Relaxed structures: R-3m NaScO2(0001) on P63/mmc WSe2(0001)

2 cells of NaScO2(0001) on 2 of WSe2(0001), with [11-20] along [11-20]; the film is strained by +4.6% and +4.6% in the plane and −2.0% along its normal. The learned potential PET-MAD placed the film on the substrate, for up to three pairs of terminations. DFT then relaxed up to 6 Å on each side of the interface, with the rest of the substrate held and the rest of the film rigid, and the same atoms of each slab alone.

The interface (8 Na, 16 O, 8 Sc, 16 Se and 8 W atoms), relaxed in r2SCAN+rVV10:
56
Lattice="3.2993 0 0 0 5.7146 0 0 0 60.48" pbc="T T F"
Se 1.656 0.946 7.285
Se 0.006 3.803 7.285
W 0.004 1.898 8.948
W 1.653 4.755 8.948
Se 1.653 0.945 10.609
Se 0.004 3.803 10.609
Se 0 1.905 13.925
Se 1.65 4.762 13.925
W 1.65 0.952 15.591
W 0 3.81 15.591
Se 0 1.905 17.257
Se 1.65 4.762 17.257
Se 1.65 0.952 20.466
Se 0 3.81 20.466
W 0 1.905 22.133
W 1.65 4.762 22.133
Se 1.65 0.952 23.799
Se 0 3.81 23.799
Se 1.659 2.843 27.065
Se 0.009 5.7 27.056
W 0.009 1.881 28.724
W 1.659 4.758 28.726
Se 1.659 2.853 30.381
Se 0.009 5.689 30.403
Na 0.018 1.92 32.812
O 1.669 0.957 34.039
O 0.019 3.709 34.151
Sc 0.019 5.613 35.057
Sc 1.668 2.822 35.194
O 0.019 1.828 36.209
O 1.669 4.734 36.171
Na 1.669 0.882 37.731
Na 0.021 3.767 37.764
O 1.671 2.802 39.313
O 0.021 5.66 39.313
Sc 0.021 1.851 40.382
Sc 1.671 4.708 40.382
O 1.671 0.898 41.45
O 0.021 3.755 41.45
Na 1.671 2.804 43.006
Na 0.021 5.661 43.006
O 0.021 1.85 44.562
O 1.671 4.707 44.562
Sc 1.671 0.898 45.631
Sc 0.021 3.755 45.631
O 1.671 2.802 46.699
O 0.021 5.66 46.699
Na 1.669 4.696 48.24
Na 0.019 1.864 48.278
O 1.67 0.92 49.784
O 0.021 3.722 49.816
Sc 0.021 5.64 50.796
Sc 1.667 2.845 50.932
O 1.671 4.752 51.836
O 0.022 1.783 51.961
Na 1.673 0.821 53.206

The strained slab of R-3m NaScO2(0001) alone (8 Na, 16 O and 8 Sc atoms), relaxed in r2SCAN+rVV10:
32
Lattice="3.2993 0 0 0 5.7146 0 0 0 33.6" pbc="T T F"
Na 0.028 1.919 6.622
O 1.677 0.961 7.816
O 0.027 3.707 7.946
Sc 0.026 5.612 8.861
Sc 1.676 2.822 8.998
O 0.027 1.822 10.004
O 1.677 4.737 9.966
Na 1.676 0.881 11.536
Na 0.026 3.765 11.571
O 1.676 2.8 13.107
O 0.026 5.657 13.107
Sc 0.026 1.848 14.177
Sc 1.676 4.706 14.177
O 1.676 0.895 15.245
O 0.026 3.753 15.245
Na 1.675 2.801 16.8
Na 0.026 5.659 16.8
O 0.026 1.848 18.356
O 1.676 4.705 18.356
Sc 1.676 0.896 19.425
Sc 0.026 3.753 19.425
O 1.676 2.8 20.494
O 0.026 5.658 20.494
Na 1.674 4.694 22.035
Na 0.024 1.862 22.072
O 1.675 0.918 23.578
O 0.026 3.72 23.61
Sc 0.025 5.638 24.591
Sc 1.672 2.842 24.727
O 1.676 4.75 25.631
O 0.027 1.781 25.756
Na 1.678 0.819 27.001
